Relaxed point defects in MgCdS2 (I-42d)

Each is one defect in a periodic cell, named by the atoms that it adds and removes. Nearby atoms may have rearranged, and its site needn't be the most stable one. Unless it was free, the lattice is the bulk crystal's, which may come from another functional.

Cl in place of one S atom (Cd12ClMg12S23, charge -1), relaxed in r2SCAN:
48
Lattice="-9.8665 0 0 0 -9.8665 0 -4.9332 -4.9332 12.3743" pbc="T T T"
Cl -8.909 -9.596 0.475
Mg -9.304 -7.233 0.936
Mg -0.65 -2.307 1.033
S -2.419 -0.545 1.011
S -2.322 -4.2 1.102
Cd -4.183 -2.398 1.085
S -7.352 -5.816 1.152
Cd -5.757 -8.194 1.317
Cd -6.822 -10.289 2.771
S -9.027 -2.366 2.968
Cd -2.492 -9.016 3.13
S -10.473 -7.237 3.052
Mg -2.441 -5.57 3.112
Mg -7.388 -4.216 3.051
S -4.254 -7.173 3.244
S -5.47 -2.666 3.206
Cd -9.078 -7.435 5.144
S -7.322 -5.538 5.128
S -2.379 -4.234 5.139
Cd -10.41 -2.382 5.054
S -2.444 -10.459 5.208
S -7.29 -9.271 5.199
Mg -5.679 -7.4 5.184
Mg -4.08 -2.454 5.172
S -5.517 -12.238 7.153
Mg -7.41 -10.625 7.205
Mg -12.301 -9.103 7.233
S -4.313 -7.48 7.212
Cd -12.339 -5.65 7.198
Cd -7.366 -4.199 7.244
S -9.234 -12.291 7.313
S -10.479 -7.434 7.264
S -12.179 -10.523 9.215
S -7.649 -9.245 9.214
Cd -4.192 -12.293 9.288
Cd -5.755 -7.508 9.279
Mg -9.181 -7.329 9.321
Mg -10.591 -12.406 9.352
S -7.46 -5.535 9.393
S -12.303 -4.352 9.37
Mg -12.539 -5.88 11.25
S -5.716 -12.141 11.278
S -14.206 -7.684 11.33
Mg -7.42 -13.945 11.377
Cd -7.681 -10.5 11.409
S -10.552 -7.342 11.356
S -9.382 -12.451 11.467
Cd -12.234 -9.353 11.452

Cl in place of one S atom (Cd12ClMg12S23, atomic moments summing to 0.5 μB), relaxed in r2SCAN:
48
Lattice="-9.8665 0 0 0 -9.8665 0 -4.9332 -4.9332 12.3743" pbc="T T T"
Cl -8.422 -9.497 0.669
Mg -9.302 -7.207 0.946
Cd -4.133 -2.4 1.02
S -2.323 -0.583 0.991
S -7.381 -5.73 1.133
S -2.358 -4.277 1.083
Mg -0.675 -2.434 1.056
Cd -5.712 -7.798 1.287
Cd -7.082 -10.413 3.002
S -10.478 -7.261 3.043
S -9.089 -2.411 3.021
Cd -2.433 -9.099 3.12
Mg -2.457 -5.623 3.105
Mg -7.368 -4.179 3.069
S -5.484 -2.567 3.128
S -4.241 -7.28 3.285
S -7.289 -5.518 5.111
S -2.479 -4.265 5.108
Cd -10.497 -2.449 5.111
S -2.464 -10.478 5.217
S -7.352 -9.222 5.227
Mg -5.688 -7.399 5.219
Cd -9.114 -7.334 5.153
Mg -4.126 -2.435 5.151
S -5.551 -12.219 7.128
Mg -7.449 -10.633 7.214
Mg -12.301 -9.107 7.225
S -4.319 -7.503 7.22
Cd -12.375 -5.656 7.188
Cd -7.365 -4.201 7.247
S -9.25 -12.313 7.309
S -10.496 -7.421 7.256
Cd -4.206 -12.273 9.244
S -12.193 -10.51 9.22
S -7.628 -9.267 9.225
Mg -10.614 -12.4 9.331
Cd -5.751 -7.511 9.284
Mg -9.172 -7.352 9.292
S -12.326 -4.327 9.33
S -7.464 -5.562 9.366
Mg -12.509 -5.857 11.177
S -5.664 -12.278 11.292
S -10.531 -7.305 11.331
Mg -7.426 -14.015 11.355
S -9.365 -12.486 11.43
Cd -7.597 -10.581 11.369
Cd -12.237 -9.274 11.401
S -14.209 -7.593 11.355

Cl in place of one S atom (Cd24ClMg24S47, charge +1), relaxed in r2SCAN:
96
Lattice="-9.8665 9.8665 0 9.8665 9.8665 0 4.9332 4.9332 -12.3743" pbc="T T T"
Mg 5.63 7.478 -11.35
S 2.536 14.158 -11.387
S 12.416 14.16 -11.396
Cl -2.61 15.378 -11.388
S 7.325 15.403 -11.392
S 7.331 9.231 -11.3
S 2.544 10.462 -11.289
Cd 0.746 12.304 -11.348
Mg 4.175 12.316 -11.339
Cd 10.585 12.349 -11.342
Mg 5.69 17.244 -11.338
Cd 9.137 17.238 -11.343
Cd -0.491 17.661 -11.346
S 7.327 19.087 -11.297
S 2.484 20.306 -11.283
Mg 4.133 22.148 -11.347
Cd 2.441 5.648 -9.283
S 4.32 7.446 -9.338
Mg 2.46 9.094 -9.278
Mg -2.47 10.552 -9.281
Mg 7.392 10.623 -9.262
S -4.343 12.196 -9.342
S 5.547 12.236 -9.336
Cd 7.391 14.051 -9.28
Cd 2.524 15.496 -9.27
S 4.325 17.331 -9.323
S 0.618 7.461 -9.223
S -0.614 12.208 -9.228
S 9.241 12.241 -9.228
S 0.64 17.301 -9.192
Mg 2.491 18.964 -9.244
Cd -2.495 13.897 -9.038
S -2.393 9.222 -7.259
S 7.476 9.243 -7.268
S 2.395 10.46 -7.272
S 2.376 20.34 -7.251
S 2.396 4.304 -7.165
Mg -0.756 7.373 -7.213
Cd 5.636 7.445 -7.199
Cd -5.689 12.311 -7.196
Mg 0.764 12.305 -7.201
Cd 4.197 12.311 -7.216
Mg 10.612 12.333 -7.222
S 2.387 14.162 -7.155
S 7.473 15.394 -7.163
Cd 5.671 17.235 -7.2
Mg -0.751 17.283 -7.192
S -2.413 15.449 -7.135
Mg 2.463 5.684 -5.161
S 0.614 7.311 -5.206
Cd 7.392 10.601 -5.151
S -0.62 12.398 -5.204
S 9.238 12.406 -5.22
Mg 7.383 14.036 -5.152
S 0.619 17.173 -5.196
S 4.309 7.32 -5.089
Cd 2.453 9.124 -5.146
Cd -2.454 10.575 -5.147
S -4.308 12.387 -5.104
S 5.542 12.395 -5.102
Mg -2.465 14.03 -5.129
Mg 2.471 15.534 -5.147
S 4.313 17.176 -5.086
Cd 2.471 18.975 -5.145
S 2.543 4.303 -3.155
Cd 0.72 2.481 -3.121
S -2.552 5.536 -3.139
Mg -4.185 7.388 -3.078
Cd -0.741 7.379 -3.096
Mg 5.685 7.404 -3.087
Mg -5.696 12.326 -3.112
Cd 0.744 12.316 -3.092
Mg 4.182 12.318 -3.088
S 2.545 14.17 -3.138
S -2.545 15.417 -3.14
Cd -0.739 17.266 -3.09
S -2.546 9.231 -3.03
S 7.329 9.241 -3.042
S -7.343 10.488 -3.028
S 2.543 10.473 -3.033
Cd 2.455 5.687 -1.072
S -5.574 7.489 -1.065
S 4.309 7.471 -1.083
Mg -7.436 9.063 -1.097
S -4.313 12.22 -1.102
S 5.559 12.236 -1.082
Cd -2.424 14.045 -1.052
S -0.604 2.364 -0.981
Cd -2.478 4.18 -1.032
S 0.608 7.463 -0.974
Mg 2.456 9.107 -1.026
Mg -2.441 10.585 -1.022
Mg 7.396 10.6 -1.03
S -0.615 12.232 -0.973
Cd 2.466 15.514 -1.027
S 0.604 17.326 -0.956

Cl in place of one S atom (Cd12ClMg12S23, charge +1), relaxed in HSE06:
48
Lattice="-9.8665 0 0 0 -9.8665 0 -4.9332 -4.9332 12.3743" pbc="T T T"
Cl -7.58 -9.29 0.976
Mg -9.179 -7.316 1.017
Cd -5.438 -7.04 1.02
Mg -0.801 -2.533 1.026
Cd -4.203 -2.45 1.022
S -2.376 -0.647 0.979
S -7.46 -5.584 1.053
S -2.462 -4.367 1.076
S -10.479 -7.332 3.037
S -9.284 -2.618 3.034
Cd -2.435 -9.166 3.09
Mg -2.47 -5.702 3.12
Mg -7.407 -4.229 3.095
S -5.572 -2.57 3.132
S -4.305 -7.37 3.172
Cd -7.462 -10.767 3.328
S -7.313 -5.557 5.11
S -2.593 -4.334 5.115
S -2.541 -10.501 5.201
S -7.377 -9.221 5.218
Mg -5.694 -7.407 5.175
Cd -9.164 -7.339 5.181
Cd -10.643 -2.515 5.171
Mg -4.199 -2.463 5.158
S -5.584 -12.218 7.15
Mg -7.447 -10.602 7.238
Mg -12.327 -9.127 7.208
S -4.328 -7.514 7.174
Cd -12.383 -5.684 7.234
Cd -7.393 -4.187 7.222
S -9.26 -12.274 7.258
S -10.511 -7.458 7.28
Cd -4.216 -12.295 9.245
S -12.246 -10.491 9.224
S -7.525 -9.24 9.244
Mg -10.633 -12.349 9.257
Mg -9.141 -7.372 9.285
Cd -5.696 -7.421 9.271
S -7.473 -5.558 9.324
S -12.302 -4.3 9.339
Mg -7.376 -14.092 11.341
S -9.251 -12.47 11.271
Cd -7.399 -10.636 11.31
Cd -12.337 -9.11 11.3
S -10.518 -7.281 11.304
Mg -12.4 -5.723 11.267
S -5.545 -12.433 11.384
S -14.213 -7.349 11.408

Cl in place of one S atom (Cd12ClMg12S23, atomic moments summing to 0.5 μB), relaxed in HSE06:
48
Lattice="-9.8665 0 0 0 -9.8665 0 -4.9332 -4.9332 12.3743" pbc="T T T"
Cl -8.419 -9.49 0.665
Mg -9.311 -7.203 0.943
Cd -4.126 -2.4 1.024
S -2.323 -0.577 0.993
S -7.394 -5.729 1.137
S -2.358 -4.281 1.085
Mg -0.681 -2.435 1.057
Cd -5.712 -7.783 1.283
Cd -7.079 -10.43 3.014
S -10.476 -7.248 3.043
S -9.093 -2.426 3.013
Cd -2.425 -9.091 3.124
Mg -2.462 -5.619 3.11
Mg -7.366 -4.183 3.072
S -5.48 -2.573 3.127
S -4.245 -7.283 3.283
S -7.288 -5.522 5.112
S -2.476 -4.26 5.111
Cd -10.495 -2.44 5.107
S -2.466 -10.478 5.217
S -7.343 -9.22 5.225
Mg -5.684 -7.398 5.222
Cd -9.109 -7.34 5.154
Mg -4.126 -2.435 5.152
S -5.549 -12.217 7.129
Mg -7.446 -10.629 7.213
Mg -12.301 -9.112 7.227
S -4.318 -7.507 7.222
Cd -12.373 -5.663 7.187
Cd -7.366 -4.195 7.243
S -9.249 -12.305 7.307
S -10.496 -7.429 7.256
Cd -4.205 -12.27 9.247
S -12.186 -10.515 9.221
S -7.637 -9.261 9.222
Mg -10.612 -12.406 9.328
Cd -5.752 -7.512 9.288
Mg -9.179 -7.346 9.293
S -12.33 -4.326 9.324
S -7.464 -5.564 9.359
Mg -12.509 -5.856 11.169
Mg -7.423 -14.023 11.348
S -5.67 -12.28 11.293
S -10.532 -7.305 11.336
S -9.361 -12.497 11.425
Cd -7.601 -10.583 11.368
Cd -12.239 -9.272 11.404
S -14.208 -7.587 11.363

Cl in place of one S atom (Cd12ClMg12S23, charge -1), relaxed in HSE06:
48
Lattice="-9.8665 0 0 0 -9.8665 0 -4.9332 -4.9332 12.3743" pbc="T T T"
Cl -8.905 -9.594 0.477
Mg -9.312 -7.233 0.94
Mg -0.656 -2.316 1.045
S -2.409 -0.538 1.008
S -7.366 -5.812 1.146
S -2.33 -4.208 1.098
Cd -4.175 -2.394 1.087
Cd -5.754 -8.171 1.313
Cd -6.815 -10.302 2.787
Mg -7.386 -4.224 3.05
S -9.031 -2.383 2.972
Cd -2.486 -9.008 3.13
S -10.47 -7.227 3.059
Mg -2.444 -5.566 3.117
S -5.469 -2.677 3.206
S -4.253 -7.173 3.252
Cd -9.07 -7.433 5.148
S -7.314 -5.537 5.128
S -2.388 -4.234 5.144
Cd -10.42 -2.382 5.054
S -2.449 -10.454 5.205
S -7.288 -9.272 5.205
Mg -5.679 -7.402 5.186
Mg -4.083 -2.451 5.171
S -5.52 -12.236 7.149
Mg -7.41 -10.621 7.21
Mg -12.3 -9.109 7.233
S -4.311 -7.486 7.208
Cd -12.341 -5.656 7.202
Cd -7.365 -4.197 7.244
S -9.23 -12.287 7.305
S -10.482 -7.44 7.261
S -12.173 -10.528 9.216
S -7.656 -9.236 9.214
Mg -10.588 -12.411 9.342
Cd -4.19 -12.29 9.283
Cd -5.754 -7.506 9.278
Mg -9.189 -7.324 9.317
S -7.461 -5.54 9.392
S -12.307 -4.347 9.368
Mg -12.532 -5.875 11.244
S -5.706 -12.162 11.279
S -14.211 -7.659 11.34
Mg -7.423 -13.948 11.37
Cd -7.671 -10.511 11.403
Cd -12.242 -9.344 11.449
S -10.547 -7.343 11.36
S -9.382 -12.454 11.454
